Relaxed structures: Al0.4375Ga0.5625As/GaAs0.5625P0.4375 on AlP0.8125Sb0.1875(001)

Each layer is strained to the substrate's lattice, and an alloy is one quasirandom cell.

Bulk Al0.4375Ga0.5625As, strained in its (001) plane (7 Al, 16 As and 9 Ga atoms), relaxed in r2SCAN+rVV10:
32
Lattice="7.9125 0 0 0 7.9125 0 0 0 11.4307" pbc="T T T"
Al 0 3.958 0.712
Ga 3.959 3.959 0.721
Al 0 7.91 0.712
Ga 3.959 7.91 0.721
As 1.975 0.001 2.145
As 5.938 0 2.147
As 1.977 3.955 2.143
As 5.937 3.956 2.145
Al 1.981 1.98 3.573
Ga 5.93 1.98 3.577
Ga 1.981 5.932 3.571
Ga 5.93 5.932 3.573
As 0.001 1.976 4.999
As 3.955 1.979 5.004
As 0 5.937 4.997
As 3.956 5.934 5.001
Al 7.911 -0.001 6.428
Ga 3.959 3.958 6.427
Ga 7.91 3.959 6.424
Ga 3.959 7.911 6.429
As 1.977 0.001 7.856
As 5.936 0.001 7.86
As 1.979 3.956 7.856
As 5.934 3.953 7.859
Al 1.98 1.978 9.286
Al 5.933 1.977 9.292
Al 1.978 5.935 9.281
Ga 5.93 5.933 9.286
As 0.001 1.978 10.716
As 3.955 1.98 10.72
As 0.001 5.934 10.713
As 3.953 5.933 10.717

Bulk GaAs0.5625P0.4375, strained in its (001) plane (9 As, 16 Ga and 7 P atoms), relaxed in r2SCAN+rVV10:
32
Lattice="7.9125 0 0 0 7.9125 0 0 0 11.0383" pbc="T T T"
Ga 3.968 3.958 0.606
Ga 4.006 7.909 0.642
Ga 7.904 4.009 0.651
Ga 7.861 7.861 0.689
As 1.994 3.972 2.046
As 5.921 3.97 2.049
As 1.992 7.897 2.045
P 5.919 7.895 2.044
Ga 5.931 1.931 3.39
Ga 1.979 1.976 3.448
Ga 5.885 5.978 3.439
Ga 2.032 5.937 3.497
As 3.978 1.972 4.842
As 7.889 1.971 4.841
P 3.981 5.942 4.842
As 7.892 5.941 4.84
Ga 4.01 4.008 6.212
Ga 4.003 7.863 6.221
Ga 7.857 3.958 6.259
Ga 7.864 7.91 6.269
As 1.992 3.971 7.611
P 5.918 3.971 7.615
As 1.992 7.899 7.61
P 5.918 7.899 7.614
Ga 5.885 1.978 8.923
Ga 2.031 1.971 9.006
Ga 1.979 5.943 9.049
Ga 5.93 5.935 8.969
P 3.981 1.97 10.337
As 7.892 1.971 10.337
P 3.976 5.941 10.336
P 7.89 5.943 10.334

A superlattice of the two layers (10 Al, 39 As, 38 Ga and 9 P atoms), relaxed in r2SCAN:
96
Lattice="7.9125 0 0 0 7.9125 0 0 0 33.7057" pbc="T T T"
Ga 3.969 3.995 0.709
Al 7.906 3.961 0.734
Ga 3.956 7.874 0.729
Al 0.004 7.907 0.752
As 1.987 3.96 2.139
As 5.931 3.963 2.157
As 1.985 7.909 2.164
As 5.931 7.906 2.162
Al 1.989 1.985 3.573
Ga 5.921 1.98 3.578
Ga 1.982 5.928 3.581
Ga 5.93 5.932 3.589
As 0.002 1.978 4.992
As 3.954 1.98 5.011
As 0.001 5.935 5.006
As 3.955 5.933 5.012
Al 0 0.003 6.426
Ga 3.958 -0.001 6.433
Ga 3.959 3.958 6.434
Ga 7.911 3.955 6.426
As 1.975 0.002 7.856
As 5.938 0.002 7.859
As 1.978 3.955 7.857
As 5.935 3.953 7.859
Al 1.98 1.978 9.282
Al 5.933 1.978 9.289
Al 1.977 5.935 9.276
Ga 5.93 5.932 9.284
As 0.002 1.98 10.707
As 3.954 1.982 10.71
As 0.003 5.932 10.705
As 3.951 5.932 10.711
Ga 3.96 0 12.137
Al 0.004 3.958 12.132
Ga 3.956 3.957 12.146
Al -0.001 7.911 12.124
As 1.973 0.005 13.55
As 5.941 0.003 13.554
As 1.973 3.953 13.573
As 5.941 3.953 13.558
Al 1.974 1.966 14.993
Ga 5.94 1.977 14.988
Ga 1.981 5.947 14.98
Ga 5.93 5.935 14.973
As 3.959 1.965 16.401
As 7.911 1.967 16.425
As 3.96 5.944 16.4
As 7.907 5.945 16.398
Ga 3.998 -0.001 17.842
Ga 0.001 3.97 17.819
Ga 3.955 3.954 17.8
Ga 7.868 7.898 17.859
As 1.987 3.965 19.238
As 5.926 3.964 19.216
As 1.985 7.904 19.238
P 5.925 7.902 19.218
Ga 5.931 1.933 20.572
Ga 1.979 1.977 20.644
Ga 5.893 5.976 20.606
Ga 2.023 5.937 20.677
As 3.981 1.973 22.026
As 7.885 1.972 22.026
P 3.984 5.942 22.009
As 7.889 5.941 22.022
Ga 4.012 4.012 23.388
Ga 7.854 3.96 23.438
Ga 4.005 7.859 23.395
Ga 7.861 7.91 23.447
As 1.992 3.972 24.784
P 5.917 3.972 24.79
As 1.992 7.898 24.782
P 5.917 7.897 24.79
Ga 5.884 1.978 26.095
Ga 5.93 5.935 26.142
Ga 2.031 1.971 26.176
Ga 1.979 5.943 26.219
P 3.982 1.97 27.504
As 7.89 1.97 27.508
P 3.978 5.942 27.503
P 7.888 5.943 27.503
Ga 3.972 3.958 28.806
Ga 4.01 7.91 28.844
Ga 7.9 4.01 28.857
Ga 7.858 7.859 28.895
As 1.997 3.975 30.235
As 1.995 7.895 30.234
As 5.917 3.971 30.26
P 5.916 7.894 30.254
Ga 5.932 1.93 31.6
Ga 1.979 1.976 31.623
Ga 2.039 5.938 31.683
Ga 5.876 5.979 31.655
As 3.962 1.969 33.035
As 7.906 1.969 33.035
As 7.906 5.943 33.032
P 3.965 5.945 33.057
